Relaxed point defects in Mg2LiGaTe4 (Pmn21)

Each is one defect in a periodic cell, named by the atoms that it adds and removes. Nearby atoms may have rearranged, and its site needn't be the most stable one. Unless it was free, the lattice is the bulk crystal's, which may come from another functional.

Li in place of one Te atom (Ga6Li7Mg12Te23, charge -3), relaxed in r2SCAN+rVV10:
48
Lattice="0 7.6741 -7.3001 9.0266 0 -7.3001 -9.0266 -7.6741 -7.3001" pbc="T T T"
Te 0.086 -1.28 -19.074
Te 2.191 2.399 -19.051
Li 0.068 -0.96 -16.466
Te 0.009 -6.364 -15.593
Te 4.468 1.143 -15.461
Te -2.21 -2.485 -15.384
Te 2.26 -2.503 -15.448
Te -4.495 1.147 -15.418
Te 6.678 5.164 -15.375
Te -0.008 1.243 -15.006
Ga -4.424 -1.306 -14.458
Mg -2.245 -5.165 -14.443
Mg 2.339 2.59 -14.352
Mg -2.343 2.597 -14.331
Li -0.082 -1.153 -13.469
Te -4.252 -1.399 -11.853
Te 4.166 -1.377 -11.905
Te 4.558 6.325 -11.879
Te 6.828 2.37 -11.823
Te -2.227 -5.329 -11.737
Te -2.272 2.571 -11.615
Te 2.329 2.574 -11.628
Ga 0.039 0.864 -11.404
Mg -1.647 -2.597 -11.064
Mg 1.574 -2.556 -11.074
Mg -6.684 -2.631 -11.031
Mg 6.886 5.028 -10.997
Li -4.468 -6.49 -10.868
Li -4.542 1.219 -10.949
Li 4.514 1.151 -10.932
Mg 2.251 5.165 -10.845
Ga -0.008 -4.696 -10.103
Te 0.014 1.233 -8.418
Te -2.382 -2.514 -8.163
Te 2.302 -2.508 -8.182
Te 4.561 1.133 -8.167
Te 2.418 5.166 -8.035
Mg -2.204 2.427 -7.362
Mg 2.22 2.422 -7.332
Mg -6.763 -5.151 -7.161
Ga -4.546 -1.329 -7.228
Ga 4.465 -1.347 -7.227
Li -0.035 -1.221 -7.238
Li 0.024 6.411 -7.186
Te 2.242 2.351 -4.507
Te -0.083 -1.226 -4.439
Mg -2.487 -2.49 -3.581
Ga 0.007 1.276 -3.624

Li in place of one Te atom (Ga6Li7Mg12Te23, charge +2, atomic moments summing to 0.5 μB), relaxed in r2SCAN+rVV10:
48
Lattice="0 7.6741 -7.3001 9.0266 0 -7.3001 -9.0266 -7.6741 -7.3001" pbc="T T T"
Te -0.096 -1.142 -19.257
Ga -0.02 1.359 -18.296
Li 4.384 3.821 -17.213
Te -4.469 1.024 -15.586
Te -0.158 1.246 -15.598
Te 6.566 5.045 -15.541
Te -2.378 -2.578 -15.42
Te 2.132 -2.477 -15.438
Te 4.414 1.109 -15.412
Mg -2.409 -5.251 -14.718
Ga -4.563 -1.4 -14.608
Mg 2.077 2.376 -14.56
Mg -2.375 2.516 -14.596
Li -0.146 -1.245 -14.458
Te -4.627 -1.267 -11.996
Te -2.292 -5.242 -11.94
Te 4.333 -1.567 -11.941
Te 4.483 6.244 -11.929
Te 2.129 2.357 -11.762
Te 6.841 2.495 -11.785
Te -2.331 2.697 -11.783
Te -0.126 -1.113 -11.697
Li 4.638 1.09 -11.14
Li -4.496 -6.552 -11.023
Mg -2.425 -2.667 -11.028
Ga -0.212 1.416 -10.981
Mg -6.92 -2.394 -10.947
Mg 2.217 5.047 -10.901
Mg 6.812 5.156 -10.89
Li -3.355 0.54 -10.48
Mg 2.233 -0.64 -10.243
Mg -6.745 -5.198 -8.485
Te 8.911 1.157 -8.362
Te 2.331 -2.664 -8.259
Te 4.308 0.937 -8.314
Te -0.028 1.278 -8.326
Te -2.493 -2.53 -8.204
Te 2.285 5.081 -8.128
Li -0.094 -1.352 -7.472
Li -0.069 6.295 -7.361
Ga -4.668 -1.426 -7.29
Ga 4.433 -1.473 -7.209
Mg -2.318 2.427 -7.225
Mg 2.246 2.484 -7.185
Te 0.108 -1.156 -4.72
Te 2.172 2.52 -4.347
Mg -2.159 -2.256 -3.714
Ga -0.049 1.246 -3.672

Li in place of one Te atom (Ga6Li7Mg12Te23, charge -2, atomic moments summing to 0.4 μB), relaxed in r2SCAN+rVV10:
48
Lattice="0 7.6741 -7.3001 9.0266 0 -7.3001 -9.0266 -7.6741 -7.3001" pbc="T T T"
Te 0.079 -1.255 -19.116
Li 0.063 -0.939 -16.526
Te 0.004 -6.387 -15.584
Te 4.463 1.155 -15.457
Te 2.216 -2.463 -15.422
Te -2.176 -2.443 -15.364
Te -4.515 1.162 -15.416
Te 6.689 5.138 -15.383
Te -0.018 1.352 -15.217
Mg -2.233 -5.141 -14.479
Ga -4.424 -1.299 -14.483
Mg -2.348 2.583 -14.351
Mg 2.321 2.593 -14.377
Li -0.033 -1.077 -13.587
Te 4.262 -1.403 -11.892
Te -4.338 -1.35 -11.861
Te 4.56 6.268 -11.873
Te -2.239 -5.307 -11.755
Te 2.168 -5.228 -11.755
Te 6.837 2.36 -11.797
Te -2.193 2.475 -11.634
Te 2.262 2.482 -11.649
Ga 0.051 0.774 -11.244
Mg -6.735 -2.637 -11.028
Mg -1.946 -2.633 -10.952
Mg 1.803 -2.555 -10.952
Mg 6.913 5.025 -10.997
Li -4.479 -6.535 -10.872
Li 4.512 1.141 -10.92
Li -4.539 1.257 -10.941
Mg 2.245 5.095 -10.857
Ga -0.035 -4.577 -10.197
Te 0.017 1.238 -8.395
Te 4.571 1.134 -8.155
Te -2.41 -2.488 -8.115
Te 2.312 -2.467 -8.125
Te 2.442 5.142 -8.054
Mg -2.216 2.425 -7.327
Mg 2.243 2.421 -7.305
Mg -6.79 -5.137 -7.183
Ga -4.585 -1.306 -7.223
Ga 4.514 -1.338 -7.214
Li -0.042 -1.209 -7.214
Li 0.039 6.38 -7.219
Te 2.239 2.346 -4.486
Te -0.053 -1.244 -4.44
Mg -2.398 -2.568 -3.581
Ga 0.012 1.253 -3.611

Mg in place of one Te atom (Ga6Li6Mg13Te23, charge +2), relaxed in r2SCAN+rVV10:
48
Lattice="0 7.6741 -7.3001 9.0266 0 -7.3001 -9.0266 -7.6741 -7.3001" pbc="T T T"
Te -0.068 -1.132 -19.19
Ga 0.61 1.418 -18.43
Te 4.363 1.167 -15.74
Te -0.004 1.422 -15.749
Te -2.381 -2.392 -15.458
Te 2.128 -2.449 -15.412
Te 6.571 5.231 -15.415
Te -4.707 1.273 -14.849
Mg -2.352 -5.045 -14.585
Ga -4.596 -1.398 -14.569
Li -0.123 -1.032 -14.617
Mg -2.192 2.624 -14.604
Mg 2.189 2.562 -14.608
Te 4.44 -1.338 -12.063
Mg -5.785 1.205 -12.025
Te -1.869 -5.243 -11.862
Te -4.605 -1.421 -11.891
Te 6.735 2.508 -11.852
Te 4.453 6.413 -11.88
Te -0.189 -0.995 -11.836
Te 2.221 2.531 -11.813
Te -2.275 2.554 -11.786
Mg -2.222 -2.733 -10.965
Mg 6.749 5.169 -10.973
Li -4.265 -6.397 -10.899
Mg -7.006 -2.531 -10.925
Li 4.495 1.197 -10.908
Ga -0.003 1.527 -10.946
Mg 2.169 5.186 -10.931
Mg 2.145 -1.867 -10.728
Li -2.67 0.221 -10.19
Mg -6.854 -5.131 -8.683
Te 8.839 1.258 -8.354
Te -0.105 1.447 -8.31
Te -2.448 -2.404 -8.205
Te 4.427 1.22 -8.153
Te 2.262 -2.421 -8.069
Te 2.237 5.199 -8.123
Ga -4.68 -1.27 -7.397
Li -0.095 -1.127 -7.347
Mg -2.473 2.572 -7.331
Li -0.098 6.413 -7.286
Ga 4.449 -1.221 -7.201
Mg 2.217 2.567 -7.203
Te -0.101 -1.206 -4.612
Te 2.14 2.399 -4.321
Ga -0.209 1.217 -3.664
Mg -2.341 -2.477 -3.581

Mg in place of one Te atom (Ga6Li6Mg13Te23, charge +4), relaxed in r2SCAN+rVV10:
48
Lattice="0 7.6741 -7.3001 9.0266 0 -7.3001 -9.0266 -7.6741 -7.3001" pbc="T T T"
Te 0.071 -1.21 -18.964
Te 2.12 2.399 -19.04
Ga -0.05 1.279 -18.122
Li 0.16 -1.285 -16.076
Te 0.095 -6.394 -15.569
Te -4.389 1.18 -15.393
Te 4.478 1.249 -15.417
Te -0.087 1.382 -15.434
Te 6.714 5.172 -15.447
Te -2.313 -2.467 -15.312
Ga -4.686 -1.421 -14.718
Mg -2.19 -5.233 -14.596
Mg 2.265 2.602 -14.5
Mg -2.212 0.025 -13.818
Te -4.419 -1.259 -12.066
Te 4.543 -1.336 -11.982
Te -2.202 2.317 -11.855
Te 4.571 6.228 -11.932
Te -2.244 -5.442 -11.808
Te 2.284 2.384 -11.728
Te 6.887 2.427 -11.653
Mg -6.676 -2.631 -10.952
Mg 2.26 5.124 -10.978
Li -4.543 -6.65 -10.876
Mg 6.818 5.065 -10.896
Mg -2.825 -3.044 -10.757
Li 4.619 1.125 -10.83
Li -4.633 1.183 -10.805
Mg 2.707 -2.853 -10.709
Ga 0.057 1.992 -10.647
Te -2.231 -2.172 -8.253
Te -6.543 -2.545 -8.164
Te -0.03 1.507 -8.188
Te 2.193 5.149 -8.167
Te 2.336 -2.432 -8.066
Te 4.557 1.149 -8.147
Mg -2.239 -4.694 -7.331
Ga -4.505 -1.207 -7.289
Li 0.128 -1.072 -7.321
Mg -6.727 -5.153 -7.227
Ga 4.581 -1.3 -7.243
Mg 2.382 2.522 -7.187
Li -0.064 6.468 -7.177
Mg -2.358 2.613 -7.101
Te 0.044 -1.175 -4.601
Te 2.282 2.401 -4.426
Mg -2.198 -2.432 -3.617
Ga 0.065 1.262 -3.585

Mg in place of one Te atom (Ga6Li6Mg13Te23, charge -2), relaxed in r2SCAN+rVV10:
48
Lattice="0 7.6741 -7.3001 9.0266 0 -7.3001 -9.0266 -7.6741 -7.3001" pbc="T T T"
Te 2.45 2.243 -19.345
Te 0.072 -0.996 -18.853
Ga 0.032 1.896 -17.824
Li 0.051 -1.353 -16.129
Te 0.017 -6.287 -15.665
Te -4.304 1.123 -15.591
Te -2.37 -2.608 -15.549
Te 4.462 1.115 -15.422
Te 6.671 5.263 -15.333
Mg -2.404 -5.26 -14.732
Te -0.017 0.873 -14.695
Ga -4.381 -1.268 -14.534
Mg 2.235 2.443 -14.293
Mg -2.235 2.511 -14.273
Mg -0.058 -0.896 -12.492
Te -2.402 -5.396 -12.041
Te 4.17 -1.36 -11.956
Te 4.412 6.387 -11.982
Te -4.073 -1.309 -11.926
Te 6.78 2.539 -11.805
Te 2.227 2.725 -11.56
Te -2.199 2.749 -11.539
Mg 1.818 -2.944 -11.093
Mg -6.573 -2.394 -11.099
Li 4.431 1.223 -11.09
Mg 6.781 5.227 -11.06
Li -4.603 -6.441 -11.009
Mg -1.772 -2.95 -11.014
Li -4.355 1.244 -10.9
Ga 0.012 1.206 -10.917
Mg 2.155 5.32 -10.767
Te -6.555 -2.585 -8.29
Te 4.376 1.039 -8.348
Te 2.24 -2.683 -8.239
Te -2.244 -2.596 -8.159
Te -0.014 1.357 -8.181
Te 2.341 5.315 -7.957
Mg -6.596 -5.221 -7.434
Ga -4.451 -1.388 -7.273
Ga 4.357 -1.386 -7.312
Li 0.031 -1.224 -7.286
Mg -2.305 2.543 -7.311
Mg 2.273 2.569 -7.316
Li -0.026 6.601 -7.041
Te -0.108 -1.077 -4.505
Te 2.194 2.568 -4.523
Ga -0.023 1.417 -3.684
Mg -2.453 -2.306 -3.538

Mg in place of one Te atom (Ga6Li6Mg13Te23, charge +3, atomic moments summing to 0.5 μB), loosely relaxed in r2SCAN+rVV10:
48
Lattice="0 7.6741 -7.3001 9.0266 0 -7.3001 -9.0266 -7.6741 -7.3001" pbc="T T T"
Te 0.075 -1.203 -18.98
Te 2.154 2.394 -19.042
Ga -0.026 1.281 -18.114
Li 0.159 -1.303 -16.06
Te 0.112 -6.393 -15.551
Te 2.481 -2.511 -15.431
Te -4.341 1.315 -15.418
Te 4.491 1.264 -15.403
Te -0.095 1.375 -15.434
Te 6.704 5.178 -15.448
Te -2.236 -2.482 -15.325
Ga -4.814 -1.448 -14.785
Mg -2.183 -5.201 -14.611
Mg 2.245 2.578 -14.521
Mg -2.36 -0.048 -13.863
Te -4.4 -1.275 -12.002
Te 4.552 -1.321 -11.97
Te 4.565 6.252 -11.913
Te -2.191 -5.383 -11.813
Te -2.187 2.339 -11.843
Te 2.284 2.363 -11.751
Te 6.898 2.438 -11.66
Mg 2.242 5.111 -10.989
Li -4.514 -6.6 -10.882
Mg -6.655 -2.59 -10.939
Mg 6.821 5.079 -10.858
Li 4.622 1.149 -10.821
Li -4.59 1.163 -10.792
Mg -2.799 -3.017 -10.704
Mg 2.696 -2.847 -10.742
Ga 0.059 1.968 -10.643
Te -2.178 -2.148 -8.201
Te -0.052 1.378 -8.21
Te 2.003 5.034 -8.238
Te 2.347 -2.452 -8.086
Te 4.543 1.153 -8.132
Mg -2.248 -4.688 -7.329
Ga -4.477 -1.197 -7.287
Li 0.161 -1.141 -7.305
Mg -6.687 -5.137 -7.237
Ga 4.578 -1.299 -7.229
Mg 2.316 2.488 -7.19
Li -0.087 6.463 -7.191
Mg -2.32 2.609 -7.115
Te 0.039 -1.152 -4.605
Te 2.28 2.432 -4.417
Mg -2.185 -2.448 -3.625
Ga 0.08 1.28 -3.564

Ga in place of one Te atom (Ga7Li6Mg12Te23, charge +1), loosely relaxed in r2SCAN+rVV10:
48
Lattice="0 7.6741 -7.3001 9.0266 0 -7.3001 -9.0266 -7.6741 -7.3001" pbc="T T T"
Te -0.183 -1.502 -19.4
Ga 0.248 0.947 -18.707
Ga 1.775 2.562 -17.691
Te 0.118 1.485 -15.657
Te -0.032 -6.37 -15.61
Te 2.197 -2.425 -15.569
Te 4.328 1.234 -15.616
Te -4.329 1.174 -15.453
Te 6.56 5.185 -15.483
Te -2.236 -2.435 -15.41
Ga -4.461 -1.317 -14.611
Li 0.026 -1.048 -14.557
Mg -2.149 2.688 -14.609
Mg -2.244 -5.066 -14.522
Mg 2.248 2.674 -14.359
Te 4.45 -1.45 -12.075
Te -4.517 -1.385 -11.988
Te -1.966 -5.199 -11.792
Te 0.09 -1.151 -11.789
Te 6.721 2.362 -11.844
Te -2.053 2.497 -11.824
Te 4.523 6.371 -11.822
Te 2.321 2.457 -11.618
Mg -6.88 -2.506 -11.08
Mg -2.172 -2.551 -10.985
Li -4.217 1.111 -11.021
Li -4.279 -6.434 -10.938
Ga 0.09 1.315 -10.863
Mg 6.684 4.972 -10.87
Mg 2.229 5.142 -10.891
Li 4.534 1.011 -10.847
Mg 2.296 -2.405 -10.638
Mg -6.635 -5.147 -8.639
Te -2.392 -2.367 -8.207
Te -0.019 1.443 -8.241
Te 4.555 1.197 -8.099
Te 2.376 5.196 -8.112
Te 2.27 -2.31 -7.871
Li -0.053 6.366 -7.521
Ga -4.64 -1.29 -7.417
Li -0.123 -1.079 -7.251
Mg -2.395 2.546 -7.344
Mg 2.319 2.557 -7.217
Ga 4.521 -1.231 -7.126
Te -0.035 -1.211 -4.521
Te 2.168 2.396 -4.355
Mg -2.296 -2.545 -3.655
Ga -0.139 1.233 -3.629

Ga in place of one Te atom (Ga7Li6Mg12Te23, charge +3), relaxed in r2SCAN+rVV10:
48
Lattice="0 7.6741 -7.3001 9.0266 0 -7.3001 -9.0266 -7.6741 -7.3001" pbc="T T T"
Te -0.252 -0.885 -18.946
Ga -1.383 0.98 -17.396
Te -3.887 0.943 -15.934
Te 4.556 1.076 -15.495
Te -2.197 -2.649 -15.406
Te 2.394 -2.625 -15.339
Te 0.034 1.303 -15.287
Te 6.76 5.151 -15.281
Mg -2.123 -5.322 -14.757
Ga -4.39 -1.445 -14.695
Li 0.059 -1.315 -14.515
Mg 2.427 2.495 -14.507
Mg -2.201 2.595 -14.314
Ga 0.951 -5.861 -12.632
Te -4.645 -1.152 -12.081
Li -4.405 -6.241 -11.893
Te -1.856 -4.876 -11.916
Te 4.56 -1.437 -11.932
Te 4.477 6.393 -11.883
Te -0.072 -1.064 -11.796
Te 6.784 2.407 -11.753
Te 2.272 2.477 -11.726
Te -2.127 2.635 -11.59
Mg -2.381 -2.275 -10.867
Li 4.511 1.108 -10.866
Li -4.258 1.211 -10.872
Ga 0.052 1.397 -10.863
Mg 6.668 5.02 -10.914
Mg 2.209 5.136 -10.919
Mg -6.93 -2.187 -10.796
Mg 2.231 -1.947 -10.688
Mg -6.241 -5.196 -8.993
Te -8.706 -6.392 -8.305
Te 0.101 1.318 -8.242
Te 2.349 -2.553 -8.051
Te -2.313 -2.543 -8.124
Te 4.576 1.063 -8.073
Te 2.352 5.232 -8.128
Ga -4.463 -1.364 -7.256
Li 0.006 -1.236 -7.334
Mg -2.226 2.451 -7.266
Mg 2.369 2.578 -7.335
Ga 4.543 -1.425 -7.18
Li 0.007 6.445 -7.199
Te 0.023 -1.14 -4.587
Te 2.074 2.759 -4.46
Ga -0.031 1.285 -3.695
Mg -2.163 -2.402 -3.445

Ga in place of one Te atom (Ga7Li6Mg12Te23, charge -1, atomic moments summing to 0.7 μB), loosely relaxed in r2SCAN+rVV10:
48
Lattice="0 7.6741 -7.3001 9.0266 0 -7.3001 -9.0266 -7.6741 -7.3001" pbc="T T T"
Te -0.01 -1.149 -19.267
Ga -0.017 1.294 -18.111
Te 0.008 -6.326 -15.675
Ga 0 1.63 -15.72
Te -2.268 -2.419 -15.47
Te 2.236 -2.405 -15.495
Te 4.471 1.143 -15.488
Te -4.463 1.162 -15.529
Te 6.711 5.178 -15.454
Mg -2.284 -5.106 -14.669
Ga -4.487 -1.297 -14.601
Li -0.006 -0.963 -14.576
Mg 2.197 2.409 -14.454
Mg -2.197 2.41 -14.449
Te 4.472 -1.382 -11.984
Te -4.496 -1.337 -11.97
Te 4.51 6.324 -11.972
Te -2.198 -5.223 -11.926
Te 2.158 -5.216 -11.932
Te -0.007 -1.177 -11.81
Te 6.814 2.491 -11.81
Te -2.203 2.467 -11.672
Te 2.174 2.465 -11.679
Li -4.479 -6.454 -11.007
Mg -2.245 -2.641 -10.951
Mg -6.839 -2.492 -10.997
Li -4.611 1.222 -10.966
Li 4.515 1.153 -10.99
Mg 6.835 5.171 -10.974
Mg 2.214 -2.649 -10.931
Ga -0.017 1.269 -10.852
Mg 2.219 5.155 -10.945
Te 4.51 1.13 -8.248
Te -0.008 1.256 -8.228
Te 2.357 5.178 -8.156
Te -2.389 -2.632 -8.143
Te 2.352 -2.613 -8.122
Mg -6.723 -5.084 -7.38
Li -0.026 -1.363 -7.369
Li 0.018 6.475 -7.379
Ga -4.534 -1.35 -7.329
Ga 4.499 -1.339 -7.306
Mg -2.309 2.517 -7.308
Mg 2.294 2.515 -7.301
Te -0.015 -1.157 -4.591
Te 2.198 2.493 -4.508
Ga -0.008 1.324 -3.689
Mg -2.255 -2.516 -3.642

Ga in place of one Te atom (Ga7Li6Mg12Te23, charge -3), loosely relaxed in r2SCAN+rVV10:
48
Lattice="0 7.6741 -7.3001 9.0266 0 -7.3001 -9.0266 -7.6741 -7.3001" pbc="T T T"
Te -0.022 -1.097 -19.166
Ga 0.097 1.397 -18.031
Te 0.012 -6.26 -15.675
Ga -0.016 1.883 -15.656
Te -4.528 1.156 -15.602
Te 2.201 -2.313 -15.481
Te -2.187 -2.222 -15.469
Te 4.682 1.192 -15.454
Te 6.834 5.181 -15.445
Mg -2.24 -4.914 -14.679
Ga -4.497 -1.278 -14.614
Li 0.102 -0.648 -14.611
Mg -2.261 2.343 -14.487
Mg 2.233 1.791 -14.359
Te 4.464 6.26 -12.075
Te 2.253 -5.259 -12.043
Te -4.481 -1.328 -11.964
Te -2.119 -5.173 -11.937
Te 4.431 -1.371 -11.883
Te -0.019 -1.155 -11.848
Te 6.871 2.533 -11.814
Te -2.165 2.463 -11.67
Te 2.191 2.493 -11.653
Li -4.403 -6.547 -11.125
Mg -6.839 -2.465 -10.986
Mg 6.745 5.237 -10.978
Mg 2.134 -2.743 -10.921
Mg -2.229 -2.632 -10.901
Li -4.558 1.232 -10.919
Li 4.538 1.232 -10.894
Mg 2.268 5.197 -10.897
Ga 0.036 1.268 -10.82
Te 1.535 -3.435 -8.307
Te 0.131 1.136 -8.194
Te 4.651 1.331 -8.215
Te -2.534 -2.701 -8.107
Te 2.307 5.226 -8.096
Ga 4.098 -1.539 -7.686
Mg -6.711 -5.016 -7.465
Li -0.14 -1.503 -7.354
Ga -4.54 -1.298 -7.271
Mg 2.407 2.537 -7.329
Mg -2.086 2.588 -7.31
Li -0.009 6.563 -7.29
Te -0.002 -1.146 -4.58
Te 2.238 2.52 -4.503
Ga 0.023 1.345 -3.687
Mg -2.228 -2.522 -3.573

Ga in place of one Te atom (Ga7Li6Mg12Te23, charge +2, atomic moments summing to 0.6 μB), loosely relaxed in r2SCAN+rVV10:
48
Lattice="0 7.6741 -7.3001 9.0266 0 -7.3001 -9.0266 -7.6741 -7.3001" pbc="T T T"
Te -0.012 -0.914 -19.151
Ga 0.829 1.938 -18.507
Ga -1.833 0.411 -17.4
Te -4.181 1.112 -15.651
Te 0.061 1.429 -15.652
Te 0.121 -6.371 -15.639
Te -2.205 -2.492 -15.503
Te 4.532 1.144 -15.545
Te 2.345 -2.45 -15.444
Te 6.771 5.17 -15.4
Ga -4.421 -1.37 -14.673
Mg -2.165 -5.159 -14.635
Li 0.055 -1.118 -14.586
Mg 2.383 2.516 -14.499
Mg -2.117 2.657 -14.452
Te -4.535 -1.199 -12.058
Te 4.581 -1.45 -12.001
Te -0.011 -1.129 -11.851
Te 4.592 6.36 -11.929
Te -1.977 -5.045 -11.844
Te 6.814 2.411 -11.837
Te 2.288 2.464 -11.739
Te -2.076 2.555 -11.707
Li -4.452 -6.324 -11.315
Li -4.327 1.258 -10.955
Mg 6.888 5.051 -11.043
Mg -2.306 -2.429 -10.931
Mg -6.836 -2.295 -10.943
Li 4.548 1.1 -10.93
Ga 0.089 1.331 -10.887
Mg 2.297 5.132 -10.916
Mg 2.265 -2.191 -10.805
Mg -6.513 -5.112 -8.783
Te 0.104 1.341 -8.268
Te -2.287 -2.453 -8.168
Te 4.606 1.132 -8.167
Te 2.398 -2.515 -8.096
Te 2.378 5.205 -8.127
Ga -4.465 -1.316 -7.329
Ga 4.6 -1.33 -7.255
Li 0.052 -1.209 -7.347
Mg -2.23 2.491 -7.333
Mg 2.397 2.549 -7.288
Li 0.031 6.462 -7.303
Te 0.096 -1.164 -4.602
Te 2.126 2.628 -4.419
Ga -0.055 1.253 -3.652
Mg -2.117 -2.469 -3.571

Ga in place of one Te atom (Ga7Li6Mg12Te23, charge -2, atomic moments summing to 0.4 μB), relaxed in r2SCAN+rVV10:
48
Lattice="0 7.6741 -7.3001 9.0266 0 -7.3001 -9.0266 -7.6741 -7.3001" pbc="T T T"
Te -0.021 -1.125 -19.204
Ga 0.124 1.357 -18.184
Ga 0.009 1.869 -15.814
Te 0.028 -6.294 -15.672
Te -4.434 1.175 -15.584
Te -2.201 -2.264 -15.466
Te 2.175 -2.301 -15.48
Te 4.625 1.11 -15.421
Te 6.77 5.163 -15.416
Mg -2.221 -4.956 -14.674
Ga -4.488 -1.27 -14.611
Li -0.014 -0.682 -14.613
Mg -2.193 2.355 -14.408
Mg 2.293 2.073 -14.311
Te 2.285 -5.279 -12.092
Te 4.469 6.276 -12.058
Te -4.472 -1.328 -11.962
Te -2.101 -5.169 -11.914
Te 4.451 -1.384 -11.871
Te -0.013 -1.125 -11.868
Te 6.871 2.533 -11.801
Te -2.152 2.465 -11.631
Te 2.202 2.5 -11.609
Li -4.404 -6.543 -11.104
Mg 2.138 -2.747 -11.025
Mg -6.828 -2.469 -11
Mg 6.739 5.236 -10.974
Mg -2.217 -2.605 -10.916
Li -4.551 1.211 -10.908
Li 4.571 1.225 -10.88
Mg 2.28 5.224 -10.875
Ga 0.04 1.268 -10.786
Te 1.39 -3.413 -8.431
Te 0.125 1.158 -8.17
Te 4.653 1.302 -8.2
Te -2.531 -2.682 -8.108
Te 2.326 5.229 -8.085
Ga 4.066 -1.51 -7.651
Mg -6.692 -5.037 -7.525
Li -0.18 -1.448 -7.306
Mg 2.424 2.543 -7.302
Mg -2.131 2.566 -7.297
Li -0.03 6.516 -7.33
Ga -4.579 -1.367 -7.224
Te 0.002 -1.153 -4.566
Te 2.245 2.513 -4.48
Ga 0.022 1.343 -3.682
Mg -2.204 -2.52 -3.535

Ga in place of one Mg atom (Ga7Li6Mg11Te24, charge -1), relaxed in r2SCAN+rVV10:
48
Lattice="0 7.6741 -7.3001 9.0266 0 -7.3001 -9.0266 -7.6741 -7.3001" pbc="T T T"
Te -0.132 -1.117 -19.148
Ga -0.132 1.304 -18.031
Te -4.308 0.898 -15.863
Te 2.244 -2.227 -15.64
Te 4.562 1.266 -15.466
Te 6.779 5.203 -15.461
Te -2.292 -2.664 -15.401
Te -0.097 1.349 -15.404
Ga -4.462 -1.396 -14.677
Li -0.081 -1.227 -14.558
Mg -2.461 2.504 -14.566
Mg 2.254 2.531 -14.577
Mg -2.037 -5.297 -14.535
Te -4.536 -1.243 -12.052
Te 4.432 -1.376 -12.015
Te 4.484 6.212 -12.008
Te 1.958 -5.264 -11.804
Te -2.269 -5.198 -11.764
Te -0.063 -1.191 -11.815
Te -2.281 2.498 -11.77
Te 2.128 2.453 -11.778
Te 6.866 2.44 -11.722
Li -4.577 -6.54 -11.237
Mg -6.84 -2.446 -11.095
Mg 2.173 -2.636 -10.977
Li 4.48 1.159 -10.955
Ga -0.087 1.289 -10.951
Mg -2.344 -2.543 -10.948
Li -4.687 1.285 -10.939
Mg 2.174 5.109 -10.934
Mg 6.772 5.098 -10.877
Te 0.015 1.296 -8.317
Te -8.595 -6.126 -8.23
Te 2.317 -2.5 -8.181
Te 4.651 1.095 -8.185
Te 2.321 5.135 -8.151
Te -2.42 -2.502 -8.147
Ga -4.59 -1.233 -7.362
Mg 2.352 2.465 -7.366
Ga 4.539 -1.393 -7.326
Li -0.047 -1.25 -7.297
Li 0.086 6.632 -7.323
Mg -2.193 2.568 -7.214
Ga -6.012 -4.793 -7.138
Te 2.184 2.539 -4.587
Te -0.008 -1.102 -4.512
Mg -2.271 -2.502 -3.666
Ga 0.083 1.368 -3.518

Mg in place of one Li atom (Ga12Li11Mg25Te48, charge +1), relaxed in r2SCAN+rVV10:
96
Lattice="9.0266 7.6741 -7.3001 -9.0266 7.6741 -7.3001 0 15.3482 7.3001" pbc="T T T"
Te 0.001 14.221 -11.868
Mg -2.226 12.826 -10.953
Mg 2.227 12.826 -10.953
Ga 0.001 16.667 -10.935
Te 0.004 9.02 -8.314
Te 0.003 16.677 -8.317
Te 0.002 24.351 -8.321
Te -4.506 8.804 -8.218
Te 4.514 8.804 -8.219
Te -2.346 12.843 -8.155
Te 2.351 12.843 -8.155
Te -4.509 16.488 -8.223
Te 4.516 16.488 -8.222
Te -2.325 20.519 -8.139
Te 2.328 20.519 -8.14
Mg -6.74 10.145 -7.281
Mg 6.747 10.145 -7.279
Mg -2.284 10.19 -7.289
Mg 2.291 10.19 -7.29
Ga -4.482 14.056 -7.27
Li 0.003 14.125 -7.332
Ga 4.488 14.056 -7.271
Mg -2.272 17.869 -7.28
Mg 2.278 17.868 -7.28
Li 0.002 21.804 -7.311
Li 0.003 29.479 -7.325
Te -4.52 6.347 -4.677
Te 4.521 6.347 -4.677
Te -4.514 14.022 -4.657
Te 4.518 14.021 -4.658
Te -4.511 21.679 -4.666
Te 4.512 21.679 -4.666
Te 0.001 6.543 -4.565
Te 0.001 14.231 -4.576
Te 0 21.896 -4.559
Te -6.845 10.172 -4.501
Te -2.189 10.186 -4.49
Te 2.19 10.186 -4.491
Te 6.847 10.173 -4.499
Te -6.83 17.857 -4.49
Te -2.185 17.852 -4.494
Te 2.186 17.853 -4.495
Te 6.831 17.856 -4.489
Te -2.186 25.523 -4.497
Te 2.186 25.524 -4.497
Mg -2.237 5.147 -3.703
Mg 2.238 5.147 -3.703
Li -4.517 8.89 -3.682
Li 4.516 8.891 -3.682
Ga 0.001 9.005 -3.698
Li -4.504 16.572 -3.661
Li 4.502 16.572 -3.661
Li -4.509 24.232 -3.678
Li 4.506 24.233 -3.678
Mg -6.762 12.799 -3.617
Mg -2.213 12.845 -3.638
Mg 2.216 12.845 -3.641
Mg 6.767 12.8 -3.615
Ga 0.001 16.684 -3.64
Mg -6.798 20.518 -3.634
Mg -2.224 20.504 -3.636
Mg 2.224 20.504 -3.637
Mg 6.799 20.517 -3.633
Ga 0 24.354 -3.644
Te 0.003 1.334 -1.026
Te 0.002 9.056 -1.023
Te 0.002 16.688 -1.018
Te -2.343 5.153 -0.873
Te 2.349 5.153 -0.873
Te 2.328 12.854 -0.852
Te -4.514 16.476 -0.91
Te 4.519 16.476 -0.91
Te -2.322 12.856 -0.849
Te -6.701 20.519 -0.848
Te -2.325 20.519 -0.843
Te 2.329 20.52 -0.845
Te 6.706 20.519 -0.847
Mg 0.004 6.458 -0.017
Mg -2.321 10.228 0.033
Mg 2.327 10.227 0.031
Ga -4.512 14.025 0.014
Ga 4.515 14.025 0.014
Li 0.004 14.143 -0.022
Mg -6.735 17.87 0.013
Mg -2.285 17.866 0.005
Mg 2.29 17.867 0.004
Mg 6.74 17.87 0.014
Ga -4.513 21.689 -0.004
Ga 4.518 21.688 -0.005
Li 0.003 21.811 -0.035
Te 0 14.218 2.733
Te 0.002 6.546 2.785
Te -2.19 17.841 2.8
Te 2.191 17.841 2.8
Ga 0 16.676 3.647
Ga 0.001 9.069 3.669
